Relaxed structures from a DFT study of the reaction Ga(CH3)3(g) → Ga(CH3)2* + CH3* (dissociative adsorption; Ga(CH3)2 goes to the N atom and CH3 to the Ga atom) at two bonded surface atoms (bare Ga and bare N) on clean Al0.25Ga0.75N(10-10)

They can include metastable forms and reference structures, such as a clean host or a free molecule. Learned potentials proposed many of the starting structures, and made any amorphous part.

A slab (Al11C3Ga38H25N48), relaxed in r2SCAN+rVV10 with the first 48 atoms held:
125
Lattice="12.6345 0 0 0 10.2476 0 0 0 25" pbc="T T F"
H 0 4.611 6
H 3.159 4.614 6.01
H 6.317 4.614 6.01
H 9.476 4.614 6.01
H 0 9.738 6.01
H 3.159 9.735 6
H 6.317 9.738 6.01
H 9.476 9.738 6.01
H 0 2.264 6.539
H 3.159 2.264 6.539
H 6.317 2.264 6.539
H 9.476 2.264 6.539
H 0 7.388 6.539
H 3.159 7.388 6.539
H 6.317 7.388 6.539
H 9.476 7.388 6.539
Ga 0 0 7.495
Al 3.159 0 7.495
Ga 6.317 0 7.495
Ga 9.476 0 7.495
N 0 1.936 7.495
N 3.159 1.936 7.495
N 6.317 1.936 7.495
N 9.476 1.936 7.495
Al 0 5.124 7.495
Ga 3.159 5.124 7.495
Ga 6.317 5.124 7.495
Ga 9.476 5.124 7.495
N 0 7.06 7.495
N 3.159 7.06 7.495
N 6.317 7.06 7.495
N 9.476 7.06 7.495
Ga 1.579 2.562 8.406
Al 4.738 2.562 8.406
Ga 7.897 2.562 8.406
Al 11.055 2.562 8.406
N 1.579 4.498 8.406
N 4.738 4.498 8.406
N 7.897 4.498 8.406
N 11.055 4.498 8.406
Ga 1.579 7.686 8.406
Ga 4.738 7.686 8.406
Ga 7.897 7.686 8.406
Ga 11.055 7.686 8.406
N 1.579 9.622 8.406
N 4.738 9.622 8.406
N 7.897 9.622 8.406
N 11.055 9.622 8.406
N 1.62 1.938 10.247
N 4.705 1.95 10.181
N 7.893 1.903 10.223
N 11.059 1.924 10.174
Al 4.741 5.082 10.203
Al 7.892 5.092 10.207
Ga 11.05 5.101 10.246
N 1.572 7.032 10.226
N 4.74 6.985 10.205
N 7.927 6.999 10.225
Ga 4.742 10.224 10.243
Ga 1.597 5.078 10.255
N 11.01 7.058 10.255
Ga 1.578 10.219 10.252
Ga 7.9 10.191 10.254
Ga 11.042 10.198 10.253
Ga 0.001 2.562 11.104
Al 3.176 2.561 11.092
Ga 6.306 2.57 11.08
Ga 9.481 2.568 11.093
N 3.224 4.445 11.135
N 6.31 4.521 11.1
N 9.432 4.499 11.115
Ga 3.169 7.688 11.096
Ga 6.325 7.678 11.104
Al 9.445 7.661 11.134
Ga 12.623 7.687 11.123
N 0.002 4.492 11.178
N 9.474 9.542 11.155
N -0.001 9.619 11.176
N 3.163 9.616 11.159
N 6.308 9.62 11.182
N 3.194 1.937 12.933
Al 6.35 5.106 12.922
N 6.329 6.984 12.94
N 6.304 1.84 12.966
N -0.001 1.894 12.995
N 9.482 1.861 12.97
Ga 3.17 5.102 13.029
Ga 9.465 5.096 13.037
N 3.155 7.025 12.955
N 9.406 7.046 12.982
N 12.632 7.025 13.021
Al 6.327 10.17 13.048
Ga 0.005 5.09 13.101
Ga 3.188 10.214 13.078
Ga 9.431 10.151 13.081
Ga 12.626 10.201 13.102
Ga 1.59 2.695 13.618
Ga 4.773 2.706 13.636
Ga 7.894 2.665 13.587
Ga 11.043 2.692 13.641
Ga 11.018 7.81 13.647
Ga 1.593 7.834 13.668
Ga 4.747 7.794 13.66
N 7.844 4.455 13.753
Al 7.833 7.735 13.761
N 7.837 9.514 13.815
N 4.784 9.601 13.847
N 1.614 4.482 13.895
N 4.831 4.548 13.876
N 11.036 4.486 13.888
N 1.597 9.632 13.907
N 11.037 9.6 13.913
H 7.598 6.126 15.162
H 6.626 7.677 15.616
H 2.653 6.171 15.712
Ga 5.158 5.424 15.759
C 6.857 6.619 15.817
H 3.602 7.69 15.804
C 3.571 6.631 16.092
H 6.16 3.208 16.56
H 4.395 3.188 16.761
H 7.296 6.608 16.819
C 5.295 3.803 16.872
H 3.501 6.655 17.185
H 5.415 4.009 17.937

A slab (Al11C3Ga38H25N48), relaxed in r2SCAN+rVV10 with the first 48 atoms held:
125
Lattice="12.6345 0 0 0 10.2476 0 0 0 25" pbc="T T F"
H 0 4.611 6
H 3.159 4.614 6.01
H 6.317 4.614 6.01
H 9.476 4.614 6.01
H 0 9.738 6.01
H 3.159 9.735 6
H 6.317 9.738 6.01
H 9.476 9.738 6.01
H 0 2.264 6.539
H 3.159 2.264 6.539
H 6.317 2.264 6.539
H 9.476 2.264 6.539
H 0 7.388 6.539
H 3.159 7.388 6.539
H 6.317 7.388 6.539
H 9.476 7.388 6.539
Ga 0 0 7.495
Al 3.159 0 7.495
Ga 6.317 0 7.495
Ga 9.476 0 7.495
N 0 1.936 7.495
N 3.159 1.936 7.495
N 6.317 1.936 7.495
N 9.476 1.936 7.495
Al 0 5.124 7.495
Ga 3.159 5.124 7.495
Ga 6.317 5.124 7.495
Ga 9.476 5.124 7.495
N 0 7.06 7.495
N 3.159 7.06 7.495
N 6.317 7.06 7.495
N 9.476 7.06 7.495
Ga 1.579 2.562 8.406
Al 4.738 2.562 8.406
Ga 7.897 2.562 8.406
Al 11.055 2.562 8.406
N 1.579 4.498 8.406
N 4.738 4.498 8.406
N 7.897 4.498 8.406
N 11.055 4.498 8.406
Ga 1.579 7.686 8.406
Ga 4.738 7.686 8.406
Ga 7.897 7.686 8.406
Ga 11.055 7.686 8.406
N 1.579 9.622 8.406
N 4.738 9.622 8.406
N 7.897 9.622 8.406
N 11.055 9.622 8.406
N 1.612 1.934 10.239
N 4.707 1.95 10.184
N 7.892 1.904 10.222
N 11.054 1.929 10.179
Al 4.742 5.073 10.209
Al 7.885 5.092 10.214
Ga 11.047 5.096 10.241
N 1.582 7.032 10.231
N 4.741 6.978 10.212
N 7.925 7.003 10.231
N 11.021 7.056 10.241
Ga 4.742 10.222 10.246
Ga 11.045 10.208 10.25
Ga 1.596 5.077 10.253
Ga 1.58 10.217 10.251
Ga 7.898 10.194 10.253
Ga 0.001 2.56 11.109
Al 3.164 2.558 11.083
Ga 6.312 2.579 11.085
Ga 9.474 2.571 11.102
N 3.219 4.443 11.126
N 6.309 4.531 11.124
N 9.43 4.499 11.111
Ga 3.179 7.678 11.117
Ga 6.312 7.668 11.111
Al 9.467 7.669 11.098
Ga 12.628 7.693 11.111
N 12.632 4.49 11.165
N 3.163 9.603 11.155
N 6.31 9.608 11.185
N 9.476 9.551 11.155
N 12.633 9.623 11.176
N 3.153 1.907 12.902
N 9.444 7.05 12.932
N 6.334 1.834 12.955
N 9.466 1.887 12.99
N 12.632 1.901 13.006
Ga 3.176 5.081 13.029
Al 6.327 5.094 12.984
Ga 9.462 5.1 13.031
N 3.186 7.018 12.998
N 6.327 6.98 12.998
N 12.631 7.027 13
Al 6.329 10.179 13.045
Ga -0.001 5.093 13.077
Ga 3.175 10.2 13.069
Ga 9.444 10.183 13.081
Ga 12.63 10.209 13.105
Ga 4.75 2.616 13.587
Ga 1.591 2.703 13.645
Ga 7.882 2.705 13.639
Ga 11.042 2.704 13.649
Ga 1.591 7.82 13.645
Al 7.881 7.776 13.584
Ga 11.034 7.826 13.63
Ga 4.762 7.816 13.748
N 4.802 4.441 13.846
N 7.851 4.506 13.785
N 7.847 9.52 13.806
N 4.782 9.632 13.844
N 1.599 4.499 13.867
N 11.034 4.5 13.879
N 1.592 9.611 13.903
N 11.038 9.611 13.916
H 3.802 6.784 15.64
H 5.622 6.859 15.677
Ga 4.812 4.452 15.943
H 3.214 2.359 15.952
H 6.566 2.521 16.026
C 4.716 6.446 16.15
H 2.281 3.831 16.295
H 7.383 4.059 16.365
C 3.235 3.334 16.468
C 6.465 3.497 16.529
H 4.682 6.882 17.15
H 3.316 3.082 17.53
H 6.377 3.258 17.593
